Relaxed structures from a DFT study of N on O's site next to a vacancy of O in Si2N2O (Cmc21)

They can include metastable forms, forms that only their symmetry keeps from distorting, and reference structures, such as a clean host or a free molecule. Many lattices were held, and may come from another functional. Learned potentials proposed many of the starting structures, and made any amorphous part.

A supercell with the defect (65 N, 30 O and 64 Si atoms, charge +1), relaxed in r2SCAN:
159
Lattice="4.4423 8.2515 -9.7118 -4.4423 -8.2515 -9.7118 -13.327 -2.7505 0" pbc="T T T"
N -1.968 -0.68 -18.667
Si -11.761 -3.567 -17.003
Si -10.426 -0.838 -17.002
Si -7.31 -0.833 -16.993
Si -1.567 -0.817 -17.003
O -13.327 -3.909 -16.743
O -8.865 -1.173 -16.688
N -11.371 -2.066 -16.245
N -6.359 -2.062 -16.248
N -2.499 -2.066 -16.246
N -6.955 0.686 -16.249
N -1.953 0.685 -16.244
Si -10.465 -4.665 -14.575
Si -7.315 -4.649 -14.579
Si -11.753 -1.921 -14.578
Si -6.003 -1.915 -14.572
Si -2.866 -1.909 -14.573
Si -10.447 0.812 -14.578
Si -7.321 0.818 -14.577
Si -1.564 0.829 -14.579
O -8.888 -4.35 -14.319
O -4.436 -1.581 -14.313
O -8.884 1.169 -14.307
O 0.005 1.165 -14.329
N -10.842 -6.175 -13.821
N -11.389 -3.428 -13.816
N -6.382 -3.422 -13.815
N -2.501 -3.421 -13.816
N -10.82 -0.686 -13.813
N -6.943 -0.682 -13.815
N -1.934 -0.676 -13.817
N -6.379 2.057 -13.819
N -2.488 2.068 -13.813
Si -5.999 1.868 -12.155
Si 1.559 4.615 -12.155
Si -10.479 -6.311 -12.149
Si -7.343 -6.243 -12.148
Si -11.764 -3.574 -12.144
Si -6.005 -3.56 -12.139
Si -2.873 -3.555 -12.14
Si -10.451 -0.842 -12.142
Si -7.313 -0.836 -12.141
Si -1.572 -0.822 -12.143
Si -2.853 1.919 -12.144
Si -1.586 4.673 -12.142
O -8.899 -6.63 -11.929
O -13.331 -3.907 -11.888
O -4.439 -3.903 -11.9
O -8.881 -1.164 -11.886
O -4.431 1.588 -11.899
O -0.01 4.34 -11.897
N -11.372 -7.567 -11.387
N -15.248 -7.528 -11.383
N -10.838 -4.811 -11.386
N -6.956 -4.778 -11.378
N -11.392 -2.065 -11.385
N -6.366 -2.053 -11.384
N -2.513 -2.048 -11.387
N -10.819 0.676 -11.383
N -6.953 0.682 -11.384
N -1.93 0.689 -11.384
N -6.366 3.397 -11.358
N -2.508 3.434 -11.387
N 1.925 6.145 -11.359
Si -16.23 -10.129 -9.667
Si -14.869 -7.417 -9.701
Si -11.745 -7.412 -9.714
Si -5.985 -7.38 -9.667
Si -10.457 -4.661 -9.715
Si -7.335 -4.666 -9.695
Si -11.761 -1.922 -9.712
Si -6.008 -1.929 -9.705
Si -2.871 -1.924 -9.71
Si -10.455 0.817 -9.704
Si -7.314 0.816 -9.703
Si -1.568 0.827 -9.711
Si -2.858 3.571 -9.709
Si -1.592 6.329 -9.711
Si -6.004 3.571 -9.645
Si 1.556 6.323 -9.647
O -13.303 -7.031 -9.478
N -4.444 -6.955 -9.484
O -8.9 -4.274 -9.477
O -8.885 1.161 -9.467
O -0.001 1.171 -9.455
O -4.431 3.9 -9.472
O -0.016 6.656 -9.478
O -4.44 -1.592 -9.445
N -15.149 -8.947 -8.971
N -11.403 -8.933 -8.961
N -10.789 -6.186 -8.968
N -7.064 -6.198 -8.967
N -11.41 -3.437 -8.958
N -6.376 -3.44 -8.955
N -2.498 -3.438 -8.964
N -10.82 -0.692 -8.955
N -6.951 -0.692 -8.957
N -1.935 -0.684 -8.958
N -2.502 2.063 -8.955
N -6.92 4.823 -8.955
N -1.938 4.816 -8.959
N 1.935 4.803 -8.952
N -6.38 2.051 -8.949
Si -10.455 -6.34 -7.293
Si -7.335 -6.332 -7.285
Si -11.768 -3.576 -7.29
Si -6.007 -3.588 -7.286
Si -2.867 -3.602 -7.3
Si -10.451 -0.831 -7.282
Si -7.315 -0.837 -7.283
Si -1.573 -0.828 -7.289
Si -6.019 1.917 -7.269
Si -2.878 1.926 -7.284
Si -1.564 4.675 -7.285
Si 1.573 4.671 -7.272
O -8.9 -6.651 -6.961
O -13.333 -3.901 -7.005
O -4.436 -3.901 -7.014
O -8.886 -1.169 -7.024
O -4.445 1.59 -7.023
O 0.004 4.33 -7.031
N -15.252 -7.574 -6.537
N -10.837 -4.822 -6.547
N -6.943 -4.82 -6.533
N -11.392 -2.067 -6.525
N -6.381 -2.073 -6.533
N -2.498 -2.079 -6.547
N -10.821 0.68 -6.531
N -6.953 0.677 -6.531
N -1.945 0.683 -6.525
N -6.387 3.435 -6.535
N -2.503 3.439 -6.536
Si -10.422 -4.723 -4.903
Si -7.295 -4.683 -4.862
Si -2.903 -1.977 -4.902
Si -11.752 -1.902 -4.861
Si -6.03 -1.927 -4.863
Si -10.46 0.848 -4.862
Si -7.317 0.831 -4.859
Si -1.582 0.849 -4.862
O -8.875 -4.36 -4.6
O -4.45 -1.614 -4.596
O -8.889 1.144 -4.597
O -0.003 1.066 -4.577
N -11.312 -3.435 -4.11
N -6.394 -3.431 -4.101
N -2.505 -3.449 -4.107
N -10.846 -0.663 -4.099
N -6.93 -0.676 -4.107
N -2.017 -0.686 -4.11
N -2.486 2.092 -4.102
Si -11.183 -3.471 -2.459
Si -2.147 -0.721 -2.459
Si -7.292 -0.816 -2.436
Si -10.427 -0.745 -2.435
O -8.871 -1.139 -2.214
N -6.385 -2.067 -1.678
N -11.288 -2.044 -1.662
N -2.043 0.706 -1.662
